Relaxed surfaces of Ti2P5O16 (P2/c)

Miller indices refer to the conventional cell with roughly a = 5.1 Å, b = 6.8 Å, c = 19.0 Å, beta = 90.3°. A slab's termination, or an adsorbate's site, needn't be the most stable one. Unless it was free, the lattice is the bulk crystal's, which may come from another functional.

A (12-1) slab (128 O, 40 P and 16 Ti atoms), relaxed in r2SCAN with the first 76 atoms held:
184
Lattice="12.2986 0 0 -4.1901 19.2286 0 0 0 25.905" pbc="T T F"
O 3.945 18.09 10.836
O 8.048 10.573 10.865
Ti 7.879 12.533 10.943
O 7.328 8.172 11.04
O -2.485 12.806 11
O 11.72 2.588 11.078
O 4.466 5.237 11.087
O 7.542 14.535 11.079
O 9.544 1.322 11.211
P 10.23 2.663 11.335
P -1.105 12.274 11.311
O 3.311 8.551 11.356
P 2.563 17.881 11.374
O 0.691 4.981 11.496
Ti 5.751 18.639 11.473
Ti 1.211 3.019 11.637
O 6.271 16.678 11.614
P 4.399 3.778 11.736
P 8.067 9.385 11.799
O 3.651 13.108 11.754
P -3.268 18.996 11.775
O 1.608 1.108 11.9
O -0.58 7.124 12.031
O 2.496 16.422 12.023
O 7.541 19.07 12.033
O 9.447 8.853 12.111
O -0.366 13.487 12.07
Ti -0.916 9.126 12.167
O -1.086 11.086 12.245
O 3.017 3.569 12.274
O 2.055 18.903 12.337
P 0.479 6.145 12.4
O 1.093 9.292 12.363
P 2.303 8.424 12.456
O 9.897 3.424 12.598
O 1.879 6.887 12.569
O 5.382 3.998 12.94
O 7.736 12.461 12.861
O 7.234 9.603 13.044
O -2.71 18.065 12.965
O 0.792 15.177 13.336
O 5.073 18.64 13.307
P 0.368 13.64 13.449
O 1.579 12.771 13.542
P 2.193 15.919 13.505
O 0.616 3.161 13.568
O -0.346 18.495 13.631
O 3.758 10.978 13.66
Ti 3.588 12.938 13.738
O 3.038 8.577 13.835
O 5.523 13.211 13.794
O 7.429 2.993 13.872
O 0.176 5.642 13.882
O 3.252 14.94 13.874
O 5.254 1.727 14.005
P 5.939 3.068 14.13
P 6.903 12.679 14.106
O -0.979 8.956 14.151
P -1.727 18.286 14.169
O 8.699 5.386 14.291
Ti 1.46 19.044 14.268
Ti 9.219 3.425 14.432
O 1.981 17.083 14.409
P 0.108 4.183 14.531
O -0.64 13.513 14.549
P 8.93 0.173 14.57
P 3.776 9.79 14.594
O 9.616 1.513 14.695
O 7.44 0.247 14.827
O 7.428 7.529 14.826
O -1.795 16.827 14.818
O 5.157 9.258 14.905
O 7.642 13.892 14.865
Ti 7.091 9.531 14.962
O 6.922 11.491 15.04
O 11.025 3.974 15.069
O 1.585 3.265 7.439
O -2.959 14.325 7.565
P 8.824 12.423 7.669
O 1.475 17.786 7.66
P -1.623 14.943 7.848
O 8.918 4.384 7.927
O -0.426 14.062 7.882
O -2.004 11.931 7.978
O 3.603 10.404 8.126
O -1.552 16.384 8.094
O 0.034 10.161 8.169
O 8.328 17.785 8.176
O 9.345 1.829 8.326
O -0.643 7.692 8.27
Ti -0.143 11.916 8.273
O 1.797 12.216 8.306
O 3.75 2.24 8.369
P 6.749 17.656 8.421
O 1.633 0.94 8.493
P 2.224 2.451 8.458
O 7.489 8.361 8.481
P 8.858 3.159 8.735
O 4.962 4.571 8.761
Ti -2.324 18.436 8.777
P 1.058 18.506 8.852
Ti 5.53 2.567 9.043
P 0.056 8.751 8.968
P 2.977 11.514 8.983
O 8.092 12.577 9.024
O 5.813 0.701 9.074
O -0.481 18.559 9.095
O 7.254 2.977 9.155
O 3.744 6.835 9.231
O 1.588 8.544 9.206
O 6.817 16.035 9.209
O 3.991 12.756 9.288
Ti 3.412 8.908 9.479
P 4.78 5.798 9.588
P 6.616 8.082 9.6
O 5.306 8.903 9.688
O 6.442 18.485 9.724
O 6.163 6.536 9.758
O 1.916 2.93 9.949
O -0.226 12.097 10.088
O 9.547 3.539 10.215
O 1.546 17.696 10.208
O -0.589 9.19 10.346
O 2.747 10.768 10.284
O 5.095 14.706 10.45
O -2.864 18.2 10.549
P 6.506 15.553 10.632
P 4.681 13.197 10.653
O 4.957 2.707 10.85
O 5.926 12.362 10.829
O 1.905 0.128 15.055
O 9.044 9.702 15.076
P 8.464 6.511 15.273
P 10.289 8.867 15.252
O 5.535 3.864 15.356
O 9.875 7.358 15.455
O -0.076 11.296 15.621
O 3.26 12.874 15.559
O 1.125 4.368 15.697
O 5.423 18.525 15.69
O 2.897 9.967 15.817
O 0.756 19.134 15.956
O 8.808 15.528 16.147
O 8.528 3.578 16.181
O -2.634 13.16 16.217
P 8.354 13.982 16.306
P -2.108 16.266 16.318
Ti -0.74 13.156 16.426
O -1.319 9.308 16.617
O 8.153 6.029 16.696
O 1.084 13.52 16.699
O -1.072 15.229 16.675
O 1.049 2.134 16.831
O 3.153 3.504 16.81
O 7.716 19.087 16.75
Ti 1.332 0.268 16.862
O 6.878 9.486 16.881
P -0.306 10.549 16.922
P 2.616 13.313 16.937
P 1.614 3.558 17.053
Ti 4.995 3.628 17.128
O -2.291 17.492 17.145
P 6.112 18.905 17.17
P 4.638 0.384 17.447
O 5.229 1.895 17.412
O 7.481 13.702 17.424
O 3.112 0.596 17.536
P 8.221 4.408 17.484
O 9.815 1.007 17.579
O 0.874 9.848 17.599
Ti 2.815 10.148 17.632
O 3.315 14.372 17.635
O 6.642 4.279 17.729
O 2.637 11.903 17.736
O 4.223 5.68 17.811
O -0.932 11.66 17.779
O 4.675 10.133 17.927
O 3.098 8.002 18.023
O 6.052 17.68 17.978
P 4.295 7.12 18.057
O 1.197 4.278 18.245
P 6.146 9.641 18.236
O 5.63 7.739 18.341
O 1.086 18.799 18.466

A (102) slab (96 O, 30 P and 12 Ti atoms, net moment 6 μB), relaxed in r2SCAN:
138
Lattice="6.7616 0 0 0 21.6831 0 0 0 27.6363" pbc="T T F"
O 0.741 8.367 7.793
O 6.02 19.209 7.793
O 2.913 5.261 8.038
O 4.001 9.403 7.996
O 3.849 16.103 8.038
O 2.761 20.244 7.996
Ti 1.431 6.503 8.097
Ti 5.331 17.344 8.097
O 0.829 1.26 8.245
O 5.932 12.101 8.245
O 6.698 5.426 8.503
O 0.064 16.267 8.503
O 2.8 2.841 8.648
O 3.961 13.682 8.648
P 1.795 1.679 9.238
P 3.191 4.263 9.153
P 1.002 8.749 9.25
P 4.966 12.521 9.238
P 3.57 15.104 9.153
P 5.76 19.59 9.25
O 4.752 4.172 9.309
P 3.555 9.917 9.279
O 2.01 15.013 9.309
P 3.207 20.758 9.279
O 1.941 10.006 9.409
O 4.82 20.847 9.409
O 2.904 0.599 9.636
O 3.857 11.44 9.636
P 5.848 5.244 9.77
O 1.722 7.469 9.753
P 0.913 16.085 9.77
O 5.04 18.31 9.753
O 5.152 6.544 10.13
O 6.539 9.07 10.084
O 1.609 17.386 10.13
O 0.223 19.911 10.084
O 2.554 4.591 10.466
O 3.95 9.139 10.549
O 4.208 15.433 10.466
O 2.812 19.981 10.549
O 1.313 2.236 10.576
O 5.448 13.078 10.576
O 6.571 4.589 10.905
O 0.191 15.431 10.905
Ti 5.356 8.123 11.275
Ti 1.406 18.965 11.275
Ti 1.331 3.711 11.807
Ti 5.43 14.553 11.807
O 0.083 7.241 12.149
O 6.678 18.083 12.149
O 4.1 7.283 12.549
O 2.661 18.125 12.549
O 2.94 2.857 12.685
O 5.582 9.544 12.685
O 3.821 13.698 12.685
O 1.179 20.386 12.685
O 1.459 5.296 12.983
O 5.303 16.137 12.983
O 0.145 2.851 13.098
O 6.617 13.692 13.098
O 2.947 0.382 13.245
O 3.815 11.223 13.245
P 0.762 6.593 13.332
P 6 17.434 13.332
P 3.288 1.867 13.745
P 3.473 12.709 13.745
O 1.916 7.636 13.765
P 4.797 10.107 13.818
O 4.845 18.477 13.765
P 1.965 20.949 13.818
O 4.845 1.737 13.871
P 3.473 7.505 13.891
O 1.916 12.578 13.871
P 3.288 18.347 13.891
P 6 2.78 14.304
P 0.762 13.621 14.304
O 3.815 8.991 14.391
O 2.947 19.832 14.391
O 6.617 6.522 14.538
O 0.145 17.363 14.538
O 5.303 4.077 14.653
O 1.459 14.918 14.653
O 3.821 6.516 14.951
O 5.582 10.67 14.952
O 2.94 17.357 14.951
O 1.179 21.512 14.952
O 2.661 2.089 15.087
O 4.1 12.931 15.087
O 6.678 2.132 15.487
O 0.083 12.973 15.487
Ti 5.43 5.662 15.829
Ti 1.331 16.503 15.829
Ti 1.406 1.25 16.361
Ti 5.356 12.091 16.361
O 0.191 4.783 16.732
O 6.571 15.625 16.732
O 2.812 0.234 17.088
O 5.448 7.137 17.06
O 3.95 11.075 17.088
O 1.313 17.978 17.06
O 4.208 4.782 17.17
O 2.554 15.623 17.17
O 1.609 2.828 17.506
O 5.152 13.67 17.506
O 0.223 0.303 17.552
O 6.539 11.145 17.552
O 5.04 1.904 17.884
P 0.913 4.129 17.866
O 1.722 12.745 17.884
P 5.848 14.97 17.866
O 3.857 8.774 18
O 2.904 19.615 18
O 1.941 10.209 18.227
O 4.82 21.05 18.227
O 2.01 5.201 18.327
O 4.752 16.042 18.327
P 5.76 0.624 18.386
P 4.966 7.693 18.398
P 3.555 10.297 18.357
P 1.002 11.465 18.386
P 1.795 18.535 18.398
P 3.207 21.139 18.357
P 3.57 5.11 18.484
P 3.191 15.951 18.484
O 3.961 6.532 18.988
O 2.8 17.374 18.988
O 0.064 3.947 19.134
O 6.698 14.789 19.134
O 5.932 8.113 19.391
O 0.829 18.954 19.391
Ti 5.331 2.87 19.539
Ti 1.431 13.711 19.539
O 3.849 4.111 19.598
O 4.001 10.811 19.64
O 2.913 14.953 19.598
O 2.761 21.653 19.64
O 6.02 1.005 19.844
O 0.741 11.847 19.844

A (100) slab (64 O, 20 P and 8 Ti atoms, net moment 4 μB), relaxed in r2SCAN:
92
Lattice="6.7616 0 0 0 19.0302 0 0 0 25.2931" pbc="T T F"
O 3.013 7.48 7.361
O 3.748 16.995 7.361
O 6.746 7.324 8.066
O 0.016 16.839 8.066
O 5.315 9.401 8.641
O 1.447 18.916 8.641
P 3.1 7.108 8.752
P 3.662 16.623 8.752
O 2.741 5.535 9.035
P 5.854 7.981 9.007
O 4.021 15.05 9.035
P 0.908 17.497 9.007
Ti 1.225 1.649 9.218
Ti 5.537 11.164 9.218
O 1.162 3.652 9.394
O 4.562 7.102 9.372
O 5.599 13.167 9.394
O 2.2 16.617 9.372
O 2.29 7.872 9.823
O 4.472 17.388 9.823
O 6.213 1.457 9.888
O 0.548 10.972 9.888
P 1.849 4.8 10.082
P 4.913 14.315 10.082
O 2.8 1.736 10.362
O 3.962 11.252 10.362
O 6.424 8.157 10.469
O 0.337 17.672 10.469
O 1.014 5.768 10.862
O 5.748 15.283 10.862
O 2.906 4.144 11.123
O 3.856 13.659 11.123
Ti 1.224 7.758 11.334
Ti 5.538 17.273 11.334
P 5.856 1.448 11.373
P 0.906 10.963 11.373
P 3.243 2.636 11.488
O 4.811 2.658 11.526
O 1.951 12.173 11.526
P 3.518 12.151 11.488
O 5.192 0.151 11.791
O 1.57 9.666 11.791
O 0.263 1.879 12.222
O 6.498 11.394 12.222
O 2.781 7.115 12.43
O 3.98 16.631 12.43
O 2.781 2.302 12.863
O 3.98 11.817 12.863
O 0.263 7.539 13.071
O 6.498 17.054 13.071
O 5.192 9.267 13.502
O 1.57 18.782 13.502
P 3.243 6.782 13.806
O 4.811 6.76 13.768
O 1.951 16.275 13.768
P 3.518 16.297 13.806
P 5.856 7.97 13.92
P 0.906 17.485 13.92
Ti 1.224 1.659 13.959
Ti 5.538 11.174 13.959
O 2.906 5.274 14.17
O 3.856 14.789 14.17
O 1.014 3.65 14.431
O 5.748 13.165 14.431
O 6.424 1.261 14.824
O 0.337 10.776 14.824
O 2.8 7.681 14.932
O 3.962 17.196 14.932
P 1.849 4.618 15.211
P 4.913 14.133 15.211
O 6.213 7.96 15.405
O 0.548 17.476 15.405
O 2.29 1.545 15.47
O 4.472 11.06 15.47
O 4.562 2.316 15.921
O 1.162 5.766 15.899
O 2.2 11.831 15.921
O 5.599 15.281 15.899
Ti 1.225 7.769 16.075
Ti 5.537 17.284 16.075
P 5.854 1.436 16.287
O 2.741 3.883 16.258
P 0.908 10.951 16.287
O 4.021 13.398 16.258
P 3.1 2.31 16.541
P 3.662 11.825 16.541
O 5.315 0.017 16.653
O 1.447 9.532 16.653
O 6.746 2.094 17.227
O 0.016 11.609 17.227
O 3.013 1.938 17.932
O 3.748 11.453 17.932

A (11-1) slab (96 O, 30 P and 12 Ti atoms, net moment 2 μB), relaxed in r2SCAN with the first 58 atoms held:
138
Lattice="8.4913 0 0 -3.0344 19.4445 0 0 0 29.3963" pbc="T T F"
O 7.261 2.801 12.068
O 4.109 3.219 12.117
O 7.068 5.319 12.332
P -2.521 18.062 12.325
O 2.588 12.385 12.427
O 6.225 8.714 12.726
O -1.598 13.251 12.667
O 2.039 9.58 12.966
P 7.148 3.903 13.069
O -2.441 16.646 13.062
O 0.518 18.746 13.276
O -2.635 19.164 13.325
O -0.01 4.118 13.868
P 2.223 12.722 13.857
O 6.012 3.817 14.04
O 3.629 5.343 13.964
O 0.844 13.331 13.975
Ti 4.073 3.361 14.067
P 5.63 8.712 14.1
O 2.18 3.025 14.152
O 3.227 13.919 14.246
O 4.442 1.443 14.321
O 4.499 9.656 14.344
P 3.691 0.147 14.522
O 5.194 7.216 14.453
O -0.972 11.22 14.58
Ti -1.012 13.189 14.57
P -2.263 16.242 14.593
O 2.709 7.593 14.73
O -1.189 15.213 14.666
P 3.782 6.564 14.803
Ti 2.532 9.617 14.826
O 2.491 11.586 14.816
P 0.863 3.214 14.875
O 4.817 15.589 14.943
O 0.112 1.918 15.076
O 5.512 13.15 15.052
O 2.374 0.336 15.244
O 6.784 8.886 15.15
Ti 0.481 0 15.33
P 4.381 14.093 15.296
O 0.676 9.474 15.422
O -2.11 17.462 15.432
O 3.999 18.988 15.356
P -0.703 10.083 15.539
O 1.53 18.688 15.528
O 4.154 3.641 16.071
O 1.001 4.059 16.12
O 3.96 6.159 16.335
P 2.863 18.902 16.328
O -0.519 13.225 16.43
O 3.118 9.554 16.729
O 3.786 14.092 16.67
O -1.068 10.421 16.969
P 4.04 4.743 17.071
O 2.943 17.486 17.065
O 0.445 0.142 17.279
O 5.784 0.56 17.328
O 0.303 17.529 7.041
O 5.482 11.591 8.242
P -0.262 17.277 8.358
O 0.858 7.92 8.663
O -1.657 17.049 8.751
O 0.58 15.83 8.951
O 3.608 17.945 9.183
O 0.409 18.293 9.459
P 5.193 11.802 9.644
P 0.184 7.893 9.941
O 6.836 4.394 9.995
O 3.783 12.417 9.974
O 5.065 2.219 10.088
O -1.085 8.707 10.178
O 7.409 0.716 10.252
Ti 6.744 2.409 10.274
O 6.176 12.912 10.323
O -0.22 6.366 10.4
P 0.703 15.406 10.399
P 3.704 18.694 10.415
O 1.734 14.244 10.467
O 2.038 10.458 10.611
O 5.35 10.555 10.574
O 5.777 6.671 10.661
Ti 2.076 12.402 10.665
P 3.504 2.489 10.827
P 6.913 5.695 10.765
O -0.692 14.685 10.831
Ti 5.603 8.73 10.881
O 0.073 12.289 10.965
O 3.175 1.035 11.226
O 1.149 8.178 11.197
P -1.096 13.224 11.236
Ti 0.571 18.584 11.188
O 3.634 8.579 11.276
O 2.459 18.958 11.273
O 0.944 16.506 11.386
O -1.351 18.145 11.42
P 2.284 9.238 11.498
O 4.653 17.942 11.519
O 5.358 4.864 17.877
P -0.764 13.567 17.898
O 2.87 4.66 17.976
O 0.576 6.299 18.011
O 7.552 3.847 18.123
O -2.114 14.227 18.12
O 1.379 2.326 18.17
Ti 0.948 4.221 18.208
P 2.616 9.582 18.16
O 0.371 14.627 18.199
O 1.446 10.516 18.431
Ti 4.408 14.075 18.515
P 1.05 0.872 18.569
O 2.212 8.12 18.565
P 3.098 17.111 18.631
Ti -0.556 10.403 18.732
O 4.233 16.134 18.735
O -0.518 12.348 18.785
O 4.661 12.25 18.822
O -0.215 8.561 18.93
P 6.307 4.112 18.982
P 0.817 7.4 18.998
O 1.74 16.439 18.996
Ti 6.302 0.952 19.122
O 5.637 2.645 19.145
O 3.835 9.894 19.073
O 2.604 14.099 19.218
O 7.981 1.142 19.309
O 6.228 10.388 19.422
O 3.175 18.411 19.401
P 1.336 14.912 19.455
P 4.818 11.003 19.752
O 1.11 4.512 19.938
O 6.402 4.86 20.214
O 0.939 6.975 20.445
O 3.176 5.757 20.646
O 0.661 14.886 20.733
P 1.781 5.529 21.038
O 4.529 11.215 21.155
O 1.217 5.277 22.355

A (11-1) slab (160 O, 50 P and 20 Ti atoms, net moment 6 μB), relaxed in r2SCAN with the first 58 atoms held:
230
Lattice="8.4913 0 0 -3.0344 19.4445 0 0 0 37.4022" pbc="T T F"
O 4.154 3.641 16.071
O 1.001 4.059 16.12
O 3.96 6.159 16.335
P 2.863 18.902 16.328
O -0.519 13.225 16.43
O 3.118 9.554 16.729
O 3.786 14.092 16.67
O -1.068 10.421 16.969
P 4.04 4.743 17.071
O 2.943 17.486 17.065
O 0.445 0.142 17.279
O 5.784 0.56 17.328
O 5.374 4.958 17.871
P -0.884 13.562 17.86
O 2.905 4.658 18.043
O 0.522 6.184 17.967
O 6.228 14.172 17.978
Ti 0.966 4.201 18.07
P 2.523 9.553 18.103
O 7.564 3.865 18.155
O 0.12 14.76 18.249
O 1.335 2.283 18.324
O 1.392 10.496 18.347
P 0.584 0.988 18.525
O 2.087 8.056 18.456
O 4.413 12.06 18.583
Ti 4.372 14.029 18.573
P 3.121 17.082 18.596
O -0.398 8.433 18.733
O 4.195 16.053 18.669
P 0.675 7.404 18.806
Ti -0.575 10.457 18.829
O -0.616 12.426 18.819
P 6.247 4.054 18.877
O 1.71 16.43 18.946
O 5.496 2.758 19.078
O 2.404 13.99 19.055
O 7.758 1.176 19.247
O 3.677 9.726 19.153
Ti 5.865 0.841 19.333
P 1.274 14.933 19.299
O 3.926 0.384 19.359
O 6.06 10.314 19.425
O 3.274 18.302 19.435
O 1.457 0.083 19.531
P 4.681 10.923 19.542
O 1.047 4.482 20.074
O 6.386 4.9 20.123
P 2.791 0.298 20.331
O 0.853 6.999 20.337
O 4.865 14.065 20.433
O 0.01 10.394 20.732
O 0.679 14.932 20.673
O 4.316 11.261 20.972
P 0.933 5.584 21.074
O -0.164 18.327 21.068
O 5.83 0.982 21.282
O 2.677 1.4 21.331
O 0.101 17.506 7.008
P -0.333 17.199 8.359
O 0.731 8.033 8.67
O 0.682 15.829 8.874
O -1.656 16.841 8.881
O 3.641 18.035 9.149
O 0.338 18.274 9.418
O 5.493 10.3 9.465
O 4.842 2.423 10.025
O 6.763 4.574 10.015
P 0.251 7.979 10.032
O 4.081 12.351 10.116
O 7.298 0.858 10.207
O 6.504 12.583 10.203
Ti 6.59 2.56 10.296
P 0.79 15.388 10.319
P 5.32 11.523 10.38
O 1.866 14.268 10.405
P 3.668 18.836 10.352
O -0.186 6.481 10.507
O -0.92 8.883 10.457
O 5.837 6.905 10.648
O 2.204 10.493 10.55
Ti 2.243 12.45 10.734
O -0.589 14.567 10.679
P 3.407 2.511 10.834
P 6.896 5.85 10.795
Ti 5.734 8.976 10.928
O 0.315 12.245 11.067
Ti 0.542 18.597 11.129
O 3.126 1.029 11.198
O 1.379 8.183 11.152
O 3.828 8.651 11.171
P -0.893 13.136 11.211
O 2.39 19.013 11.191
O 0.929 16.484 11.328
P 2.469 9.294 11.442
O 4.609 18.145 11.519
O -1.377 18.176 11.452
O 5.464 10.836 11.742
O 7.182 2.922 12.108
O 4.067 3.147 12.237
P -2.574 18.162 12.31
O 6.996 5.439 12.359
O 2.698 12.483 12.501
O -1.482 13.211 12.593
O 6.232 8.621 12.767
O 2.272 9.632 12.91
P 7.083 4.038 13.113
O 5.857 16.728 13.063
O 0.536 18.714 13.286
O -2.63 19.223 13.398
O -0.055 4.168 13.891
P 2.247 12.785 13.936
Ti 4.038 3.323 14.006
O 3.615 5.333 13.974
O 0.851 13.331 13.999
O 2.133 3.041 14.119
O 5.96 3.927 14.091
P 5.672 8.676 14.159
O 3.194 14.023 14.29
O 4.401 1.464 14.354
O 4.575 9.644 14.43
P 3.684 0.12 14.492
O 5.221 7.187 14.502
Ti -1.038 13.22 14.533
P -2.3 16.303 14.541
O -1.005 11.236 14.588
O -1.239 15.253 14.56
O 2.735 7.604 14.711
P 3.786 6.553 14.808
Ti 2.592 9.637 14.807
O 2.561 11.634 14.85
P 0.836 3.234 14.869
O 5.496 13.214 14.99
O 4.809 15.659 15.022
O 0.092 1.931 15.085
O 6.866 8.851 15.154
Ti 0.506 0.02 15.309
O 2.369 0.349 15.252
P 4.383 14.16 15.305
O 0.718 9.55 15.391
O -2.085 17.51 15.4
O 4.017 18.991 15.374
P -0.68 10.108 15.536
O 1.528 18.705 15.546
O 2.268 5.781 21.856
P 4.476 14.378 21.866
O -0.22 5.495 22.028
O 5.882 6.976 22.002
O 3.079 14.935 22.012
Ti 6.325 5.021 22.094
P -0.586 10.326 22.098
O 4.462 4.693 22.151
O 5.421 15.635 22.248
O 6.739 3.11 22.317
O -1.012 8.827 22.38
O -1.7 11.271 22.413
P 5.995 1.808 22.534
O 1.236 12.852 22.553
Ti 1.204 14.849 22.595
P 0.01 17.932 22.594
O 1.062 16.882 22.691
O 5.036 9.233 22.842
O 4.801 13.25 22.814
P 3.147 4.921 22.91
P 6.097 8.183 22.861
Ti 4.834 11.266 22.869
O -1.424 17.299 22.9
O 2.43 3.577 23.048
O -0.779 14.842 22.972
O 0.603 10.463 23.112
P -1.875 15.81 23.243
O 0.871 1.114 23.311
O 4.698 2 23.283
Ti 2.793 1.718 23.396
O 2.945 11.155 23.403
O 0.181 19.153 23.428
O 6.886 0.873 23.511
P 1.549 11.701 23.467
O 6.426 5.263 24.005
O 3.26 5.772 24.117
P 8.24 1.003 24.289
O 6.431 7.757 24.34
O 1.524 14.853 24.492
O -2.436 15.865 24.635
O 5.279 11.275 24.809
O 1.099 12.003 24.901
O 5.292 19.047 25.044
P 6.371 6.324 25.092
O 2.764 1.894 25.165
O 8.14 2.119 25.295
O -1.667 13.65 25.661
O -0.812 6.341 25.883
O 5.174 6.31 25.95
P 1.328 15.192 25.96
O 2.868 8.002 26.074
O 3.705 4.012 26.204
O 1.407 5.472 26.211
P 4.69 11.35 26.191
O -0.032 15.835 26.231
O 2.417 16.302 26.25
Ti 3.255 5.889 26.273
O 3.481 12.241 26.335
Ti -1.938 15.51 26.474
P 3.424 2.531 26.568
P 5.392 18.636 26.607
O 4.385 9.919 26.723
Ti 1.554 12.036 26.669
O -2.04 17.581 26.754
O 1.592 13.993 26.852
O 4.717 15.603 26.945
O 3.982 18.005 26.895
O 1.931 10.218 26.997
P -1.524 12.963 27.022
Ti 0.241 2.481 27.106
P 0.128 5.65 27.05
P 3.007 9.097 27.084
O -0.467 4.184 27.195
O 5.783 11.903 27.199
O -0.284 12.135 27.287
O 0.068 0.467 27.387
O 1.989 2.618 27.378
P 3.545 16.507 27.37
O -1.696 14.186 27.937
O 3.458 6.212 27.984
O 0.155 6.451 28.253
O 5.453 7.645 28.521
O 3.114 8.657 28.528
O 3.066 16.453 28.732
P 4.13 7.287 29.043
O 3.695 6.98 30.395
